Relaxed surfaces of ZrRhGe (Pnma)

Miller indices refer to the conventional cell with roughly a = 6.7 Å, b = 4.0 Å, c = 7.6 Å. A slab's termination, or an adsorbate's site, needn't be the most stable one. Unless it was free, the lattice is the bulk crystal's, which may come from another functional.

A (210) slab (20 Ge, 20 Rh and 20 Zr atoms), relaxed in r2SCAN:
60
Lattice="7.5685 0 0 0 10.385 0 0 0 26.6474" pbc="T T F"
Ge 0.864 0.37 7.422
Ge 2.921 5.562 7.422
Zr 2.283 2.868 7.894
Zr 1.501 8.06 7.894
Rh 0.598 5.101 8.286
Rh 3.186 10.294 8.286
Rh 7.135 2.214 8.473
Rh 4.217 7.407 8.473
Ge 4.703 1.821 8.748
Zr 5.279 4.587 8.75
Ge 6.65 7.013 8.748
Zr 6.074 9.78 8.75
Zr 1.458 0.644 10.239
Ge 0.791 3.434 10.161
Zr 2.326 5.837 10.239
Ge 2.993 8.627 10.161
Rh 3.251 2.918 10.604
Rh 0.533 8.111 10.604
Rh 4.332 0.212 10.863
Rh 7.021 5.405 10.863
Zr 6.057 2.365 11.296
Zr 5.296 7.557 11.296
Ge 4.644 4.803 11.49
Ge 6.709 9.995 11.49
Ge 2.919 1.332 12.595
Ge 0.865 6.524 12.595
Zr 1.446 3.765 12.803
Zr 2.339 8.958 12.803
Rh 0.502 0.799 13.207
Rh 3.282 5.991 13.207
Rh 4.286 3.241 13.44
Rh 7.067 8.434 13.44
Zr 5.23 0.275 13.844
Zr 6.123 5.468 13.844
Ge 6.703 2.709 14.052
Ge 4.649 7.901 14.052
Ge 2.924 4.43 15.157
Ge 0.86 9.623 15.157
Zr 2.273 1.675 15.351
Zr 1.512 6.868 15.351
Rh 0.548 3.828 15.785
Rh 3.236 9.021 15.785
Rh 7.035 1.122 16.043
Rh 4.318 6.315 16.043
Zr 5.242 3.396 16.409
Zr 6.111 8.589 16.409
Ge 4.575 0.606 16.486
Ge 6.778 5.799 16.486
Ge 0.919 2.22 17.899
Zr 2.29 4.645 17.898
Ge 2.865 7.412 17.899
Zr 1.494 9.838 17.898
Rh 3.351 1.826 18.175
Rh 0.433 7.019 18.175
Rh 6.971 4.132 18.362
Rh 4.382 9.324 18.362
Zr 6.067 1.173 18.753
Zr 5.285 6.365 18.753
Ge 4.648 3.671 19.225
Ge 6.705 8.863 19.225

A (112) slab (20 Ge, 20 Rh and 20 Zr atoms), relaxed in r2SCAN:
60
Lattice="7.7399 0 0 -3.6106 10.2056 0 0 0 26.4804" pbc="T T F"
Ge 2.331 2.256 7.478
Ge -0.659 4.837 7.455
Rh 0.737 6.867 7.829
Zr 4.427 3.991 7.951
Zr 3.014 9.127 8.148
Rh 1.585 0.091 8.204
Rh 4.524 1.251 8.395
Ge 3.149 6.392 8.488
Ge 0.164 9.124 8.475
Zr -0.394 2.299 8.572
Rh 1.561 4.329 8.642
Zr -1.921 7.156 8.646
Rh -1.074 4.806 9.998
Ge 0.233 0.089 10.207
Zr 2.469 1.869 10.329
Ge 5.155 2.847 10.279
Zr 0.925 6.921 10.356
Rh 3.731 7.924 10.586
Rh -1.157 9.129 10.702
Zr 5.241 0.046 10.896
Zr 3.7 5.103 11.029
Ge 1.076 4.165 11.135
Rh -0.428 2.176 11.404
Ge -1.784 6.837 11.4
Rh 4.585 2.406 12.598
Ge 2.286 8.014 12.625
Ge 3.044 0.429 12.661
Zr -1.174 4.558 12.916
Zr -3.24 9.731 12.94
Rh 1.765 5.635 13.137
Rh 4.429 6.866 13.344
Zr 1.695 2.771 13.54
Zr -0.372 7.944 13.565
Ge 6.76 1.867 13.82
Ge 3.908 4.488 13.856
Rh 1.609 10.096 13.883
Rh 2.492 0.12 15.077
Ge 0.239 5.665 15.08
Ge -2.622 8.337 15.346
Zr 2.494 7.399 15.451
Zr 4.564 2.251 15.584
Rh -0.388 3.373 15.778
Rh 2.463 4.578 15.894
Zr 5.269 5.581 16.124
Zr 7.335 0.427 16.151
Ge 1.039 9.655 16.202
Ge 1.832 2.208 16.273
Rh -0.472 7.696 16.483
Zr 0.376 5.346 17.835
Rh 4.633 8.172 17.838
Zr -1.152 10.203 17.909
Ge 6.03 3.378 18.005
Ge 3.046 6.11 17.992
Rh 5.281 1.045 18.086
Rh 0.479 2.205 18.276
Zr 3.18 3.375 18.332
Zr 1.767 8.511 18.529
Rh 5.457 5.635 18.652
Ge 7.474 0.04 19.002
Ge -0.886 7.665 19.026

A (100) slab (8 Ge, 8 Rh and 8 Zr atoms), relaxed in r2SCAN:
24
Lattice="3.9976 0 0 0 7.5685 0 0 0 27.9746" pbc="T T F"
Zr 0.999 5.184 7.766
Ge 2.998 6.71 8.512
Rh 0.999 0.421 8.971
Ge 0.999 2.885 9.043
Rh 2.998 4.318 9.709
Zr 2.998 1.507 10.5
Zr 0.999 6.12 10.822
Rh 0.999 3.274 11.679
Ge 2.998 4.647 12.219
Ge 0.999 0.907 12.525
Rh 2.998 7.095 12.953
Zr 2.998 2.384 13.854
Zr 0.999 5.185 14.12
Rh 0.999 0.473 15.022
Ge 2.998 6.662 15.449
Ge 0.999 2.921 15.756
Rh 2.998 4.294 16.296
Zr 2.998 1.448 17.153
Zr 0.999 6.061 17.475
Rh 0.999 3.25 18.266
Ge 2.998 4.683 18.932
Rh 2.998 7.147 19.004
Ge 0.999 0.858 19.463
Zr 2.998 2.384 20.209

A (201) slab (16 Ge, 16 Rh and 16 Zr atoms), relaxed in r2SCAN:
48
Lattice="3.9976 0 0 0 16.5244 0 0 0 26.2728" pbc="T T F"
Ge 0.999 2.275 7.403
Rh 2.998 3.569 7.767
Zr 0.999 5.631 8.019
Zr 0.999 13.007 8.204
Ge 0.999 8.552 8.271
Rh 0.999 16.313 8.268
Ge 2.998 14.806 8.425
Zr 2.998 10.356 9.06
Rh 2.998 7.386 9.198
Zr 2.998 1.323 9.322
Rh 0.999 3.432 9.82
Ge 2.998 4.923 9.828
Ge 0.999 11.598 10.543
Rh 2.998 13.186 10.47
Rh 0.999 9.02 10.717
Zr 0.999 15.211 10.681
Zr 0.999 6.197 11.275
Ge 0.999 1.548 11.43
Ge 2.998 8.119 11.886
Zr 2.998 3.442 12.159
Rh 2.998 0.489 12.374
Zr 2.998 10.837 12.41
Ge 2.998 14.483 12.61
Rh 0.999 12.974 12.677
Rh 2.998 6.209 13.596
Ge 0.999 4.7 13.663
Rh 0.999 2.169 13.899
Zr 0.999 8.346 13.863
Zr 0.999 15.741 14.113
Ge 0.999 11.064 14.387
Ge 2.998 1.111 14.843
Zr 2.998 12.986 14.998
Zr 2.998 3.972 15.592
Rh 2.998 10.163 15.556
Ge 2.998 7.584 15.73
Rh 0.999 5.997 15.803
Ge 0.999 14.26 16.445
Rh 2.998 15.751 16.453
Zr 0.999 1.336 16.951
Rh 0.999 11.797 17.075
Zr 0.999 8.827 17.213
Ge 0.999 4.376 17.848
Rh 2.998 2.87 18.005
Ge 2.998 10.631 18.002
Zr 2.998 6.175 18.069
Zr 2.998 13.551 18.254
Rh 0.999 15.614 18.506
Ge 2.998 0.384 18.87
